Relaxed crystal structures

Mg3O2(TeO3) (P63mc), relaxed in r2SCAN+rVV10:
{"group": "P6_3mc", "cell": {"a": 6.076, "c": 8.441}, "sites": [["Mg", "6c", 0.4905, 0.5095, 0], ["Te", "2a", 0, 0, 0.2221], ["O", "2b", "1/3", "2/3", 0.4594], ["O", "2b", "1/3", "2/3", 0.8765], ["O", "6c", 0.1523, 0.8477, 0.1102]]}

Mg3O2(TeO3) (P-3m1), relaxed in r2SCAN+rVV10:
{"group": "P-3m1", "cell": {"a": 5.95, "c": 7.701}, "sites": [["Mg", "6i", 0.1659, 0.8341, 0.1359], ["Te", "2d", "2/3", "1/3", 0.394], ["O", "1a", 0, 0, 0], ["O", "3e", 0.5, 0, 0], ["O", "6i", 0.8338, 0.1662, 0.3]]}

Mg3O2(TeO3) (P-1), relaxed in r2SCAN+rVV10:
{"group": "P-1", "cell": {"a": 5.997, "b": 5.222, "c": 26.668, "alpha": 89.09, "beta": 92.67, "gamma": 88.65}, "sites": [["Mg", "1c", 0, 0.5, 0], ["Mg", "1d", 0.5, 0, 0], ["Mg", "2i", 0.1039, 0.5367, 0.1464], ["Mg", "2i", 0.5028, -0.0162, 0.1442], ["Te", "2i", 0.0121, 0.0173, 0.0731], ["Te", "2i", 0.5344, 0.4773, 0.0692], ["O", "2i", 0.9721, 0.6553, 0.0748], ["O", "2i", 0.4508, 0.83, 0.0728], ["O", "2i", 0.8215, 0.1413, 0.0175], ["O", "2i", 0.328, 0.3508, 0.0174], ["O", "2i", 0.8093, 0.1209, 0.1217], ["O", "2i", 0.3643, 0.3432, 0.1209], ["Te", "2i", -0.0007, 0.0637, 0.2127], ["Te", "2i", 0.5715, 0.6181, 0.2507], ["O", "2i", 0.1723, 0.3496, 0.2089], ["O", "2i", 0.8361, 0.4502, 0.2749], ["O", "2i", 0.1975, 0.8732, 0.1701], ["O", "2i", 0.6678, 0.6932, 0.1851], ["O", "2i", 0.103, 0.9383, 0.2768], ["O", "2i", 0.5953, 0.958, 0.273], ["Mg", "2i", 0.0675, 0.615, 0.3239], ["Mg", "2i", 0.8308, 0.1058, 0.3239], ["Mg", "2i", 0.3516, 0.0713, 0.3244], ["O", "2i", 0.0989, 0.2714, 0.3599], ["O", "2i", 0.5902, 0.2436, 0.3649], ["O", "2i", 0.3301, 0.7598, 0.3649], ["O", "2i", 0.8563, 0.7791, 0.3671], ["Mg", "2i", 0.1051, 0.9235, 0.4121], ["Mg", "2i", 0.6051, 0.9149, 0.4094], ["Mg", "2i", 0.3593, 0.4287, 0.4074], ["Mg", "2i", 0.8465, 0.4321, 0.4085], ["O", "2i", 0.115, 0.5843, 0.4549], ["O", "2i", 0.6134, 0.5872, 0.4544], ["O", "2i", 0.3638, 0.0873, 0.4547], ["O", "2i", 0.8657, 0.0916, 0.4549], ["Mg", "2i", 0.1245, 0.2524, 0.4995], ["Mg", "2i", 0.6247, 0.2505, 0.4995]]}

Mg3O2(TeO3) (P-1), relaxed in r2SCAN+rVV10:
{"group": "P-1", "cell": {"a": 6.21, "b": 5.302, "c": 7.711, "alpha": 112.16, "beta": 76.34, "gamma": 90.32}, "sites": [["Mg", "2i", 0.7919, 0.1539, 0.1225], ["Mg", "2i", 0.5719, 0.6765, 0.1687], ["Mg", "2i", 0.0839, 0.6113, 0.1629], ["Te", "2i", 0.2513, 0.2491, 0.3949], ["O", "2i", 0.9003, 0.7676, 0.0294], ["O", "2i", 0.3532, 0.7188, 0.0277], ["O", "2i", 0.5419, 0.0984, 0.3264], ["O", "2i", 0.2734, 0.5631, 0.339], ["O", "2i", 0.2156, 0.4227, 0.6676]]}

Mg3O2(TeO3) (P21), relaxed in r2SCAN+rVV10:
{"group": "P2_1", "cell": {"a": 5.198, "b": 6.015, "c": 28.451, "beta": 95.77}, "sites": [["Mg", "2a", 0.9516, 0.5614, 0.0103], ["Mg", "2a", 0.6198, 0.4768, 0.1571], ["Mg", "2a", 0.5265, -0.0231, 0.1778], ["Te", "2a", 0.0625, 0.2033, 0.1077], ["Te", "2a", 0.5084, 0.8362, 0.0596], ["O", "2a", -0.0329, 0.4668, 0.1344], ["O", "2a", 0.6036, 0.5747, 0.0323], ["O", "2a", 0.4209, 0.2163, 0.1266], ["O", "2a", 0.1493, 0.823, 0.0413], ["O", "2a", 0.0825, 0.2899, 0.0449], ["O", "2a", 0.4906, 0.7487, 0.1225], ["Te", "2a", 0.0834, 0.6937, 0.2244], ["Te", "2a", 0.6893, 0.2855, 0.2771], ["O", "2a", 0.1752, 0.9579, 0.1982], ["O", "2a", 0.563, 0.0051, 0.2895], ["O", "2a", 0.7249, 0.713, 0.2081], ["O", "2a", 0.0513, 0.272, 0.2885], ["O", "2a", 0.0658, 0.7619, 0.2896], ["O", "2a", 0.6688, 0.2481, 0.2113], ["Mg", "2a", 0.7581, 0.7939, 0.3352], ["Mg", "2a", 0.2423, 0.0271, 0.3311], ["Mg", "2a", 0.2161, 0.5147, 0.336], ["O", "2a", -0.0538, 0.0156, 0.3746], ["O", "2a", -0.0732, 0.5412, 0.3735], ["O", "2a", 0.4123, 0.2758, 0.3719], ["O", "2a", 0.4344, 0.7685, 0.3692], ["Mg", "2a", 0.6233, 0.033, 0.414], ["Mg", "2a", 0.621, 0.5199, 0.4133], ["Mg", "2a", 0.1091, 0.2727, 0.4142], ["Mg", "2a", 0.122, 0.7771, 0.4172], ["O", "2a", 0.3132, 0.0248, 0.4576], ["O", "2a", 0.3096, 0.5263, 0.457], ["O", "2a", 0.8083, 0.276, 0.457], ["O", "2a", 0.8087, 0.7767, 0.458], ["Mg", "2a", 0.0005, 0.0258, 0.5003], ["Mg", "2a", 0.4966, 0.276, 0.4998]]}

Mg3O2(TeO3) (Cmc21), relaxed in r2SCAN+rVV10:
{"group": "Cmc2_1", "cell": {"a": 17.041, "b": 8.495, "c": 6.081}, "sites": [["Mg", "4a", 0, -0.0103, 0], ["Mg", "4a", 0, 0.5013, -0.0048], ["Mg", "8b", 0.1703, 0.0217, 0.0017], ["Mg", "8b", 0.08, 0.748, 0.2741], ["Te", "8b", 0.1622, 0.3473, 0.2763], ["O", "8b", 0.0923, 0.9809, 0.247], ["O", "4a", 0, 0.7385, 0.0296], ["O", "4a", 0, 0.7379, 0.496], ["O", "8b", 0.1729, 0.2582, -0.0013], ["O", "8b", 0.2494, 0.48, 0.2463], ["O", "8b", 0.0876, 0.5072, 0.2316]]}

MgTeO3 (Cmc21), relaxed in r2SCAN+rVV10:
{"group": "Cmc2_1", "cell": {"a": 5.499, "b": 9.222, "c": 5.951}, "sites": [["Mg", "4a", 0, 0.0317, 0], ["Te", "4a", 0, 0.3468, 0.2995], ["O", "4a", 0, 0.2448, 0.0326], ["O", "8b", 0.2423, 0.0247, 0.7406]]}

Mg3O2(TeO3) (Pmn21), relaxed in r2SCAN+rVV10:
{"group": "Pmn2_1", "cell": {"a": 5.753, "b": 25.843, "c": 6.03}, "sites": [["Te", "2a", 0, 0.0361, 0.2609], ["Te", "2a", 0, 0.1406, 0.7521], ["Te", "2a", 0.5, 0.2083, 0.29], ["Te", "2a", 0.5, 0.3032, 0.7729], ["O", "2a", 0, -0.0005, -0.001], ["O", "2a", 0, 0.1768, 0.4886], ["O", "2a", 0.5, 0.1734, 0.0256], ["O", "2a", 0.5, 0.3337, 0.4891], ["O", "4b", 0.2599, 0.079, 0.2036], ["O", "4b", 0.2612, 0.0972, 0.702], ["O", "4b", 0.2531, 0.2556, 0.229], ["O", "4b", 0.2562, 0.2555, 0.7385], ["Mg", "2a", 0.5, 0.0993, -0.0376], ["Mg", "2a", 0.5, 0.0758, 0.4605], ["Mg", "2a", 0, 0.265, -0.0259], ["Mg", "2a", 0, 0.2564, 0.4983], ["Mg", "4b", 0.2307, 0.3384, 0.2802], ["O", "2a", 0, 0.3364, 0.0405], ["O", "2a", 0, 0.333, 0.5037], ["Mg", "2a", 0, 0.4137, 0.0022], ["Mg", "2a", 0, 0.4121, 0.5408], ["Mg", "2a", 0.5, 0.4253, 0.0077], ["Mg", "2a", 0.5, 0.4202, 0.5243], ["O", "4b", 0.26, 0.4157, 0.2618], ["O", "4b", 0.2575, 0.4204, 0.7691], ["Mg", "4b", 0.2493, 0.499, 0.2664], ["O", "2a", 0, 0.4991, 0.0158], ["O", "2a", 0, 0.497, 0.5167]]}

Mg3O2(TeO3) (P21/m), relaxed in r2SCAN+rVV10:
{"group": "P2_1/m", "cell": {"a": 5.164, "b": 5.954, "c": 13.554, "beta": 94.93}, "sites": [["Mg", "2a", 0, 0, 0], ["Mg", "2e", 0.1923, 0.25, 0.185], ["Mg", "2e", 0.4962, 0.25, 0.0013], ["Mg", "2e", 0.7796, 0.25, 0.8206], ["Mg", "4f", 0.293, 0.5024, 0.8227], ["Te", "2e", 0.0834, 0.25, 0.6414], ["Te", "2e", 0.4887, 0.25, 0.3986], ["O", "2e", 0.1469, 0.25, 0.9151], ["O", "2e", 0.3935, 0.25, 0.7328], ["O", "2e", 0.546, 0.25, 0.2604], ["O", "2e", 0.852, 0.25, 0.0914], ["O", "4f", 0.0514, 0.5209, 0.2638], ["O", "4f", 0.2842, 0.5133, 0.5645], ["O", "4f", 0.3548, 0.5017, 0.0911]]}
